Relaxed point defects in AlSiSnLiN4 (I-4)

Each is one defect in a periodic cell, named by the atoms that it adds and removes. Nearby atoms may have rearranged, and its site needn't be the most stable one. Unless it was free, the lattice is the bulk crystal's, which may come from another functional.

One interstitial H atom (Al5HLi5N20Si5Sn5), relaxed in r2SCAN with the lattice free:
41
Lattice="0.0037 -0.0133 -8.4375 6.9443 -2.3127 4.2121 -2.3302 -6.9902 4.2089" pbc="T T T"
Si 0.043 -2.338 -6.343
N -1.046 -3.259 -5.335
N 1.152 -1.412 -5.348
Sn 0.046 -4.655 -4.25
Al 2.358 -2.338 -4.241
Sn 0.087 -0.058 -4.182
N -1.356 -5.757 -3.141
N 1.437 -3.568 -3.134
N 6.052 -3.551 -3.132
N 3.314 -1.115 -3.106
Li 4.41 -2.671 -2.359
Li 0.024 -6.993 -2.125
Si 2.342 -4.663 -2.113
Li 0.066 -2.34 -2.109
N 1.258 -5.608 -1.121
N -1.157 -3.743 -1.109
N 3.414 -3.738 -1.09
N 1.281 -0.93 -1.1
Sn 2.36 -6.993 -0.035
Al 0.058 -4.675 0
Al 4.674 -4.645 -0.022
Sn 2.356 -2.322 0.007
N -0.873 -5.904 1.094
N 3.75 -5.877 1.071
N 0.962 -3.42 1.088
N 5.594 -3.429 1.098
Si 4.741 -6.912 2.038
Si 0.05 -6.997 2.109
Li 2.359 -4.65 2.09
Si 4.682 -2.321 2.102
H 2.969 -8.247 2.512
N 3.623 -7.797 3.149
N 1.134 -6.054 3.111
N 3.589 -3.247 3.11
Al -2.283 -6.987 4.198
Sn 4.683 -4.665 4.17
Al 2.311 -6.912 4.29
N 1.431 -8.22 5.298
N 3.298 -5.726 5.327
Li 4.681 -6.972 6.32
N 3.443 -8.375 7.305
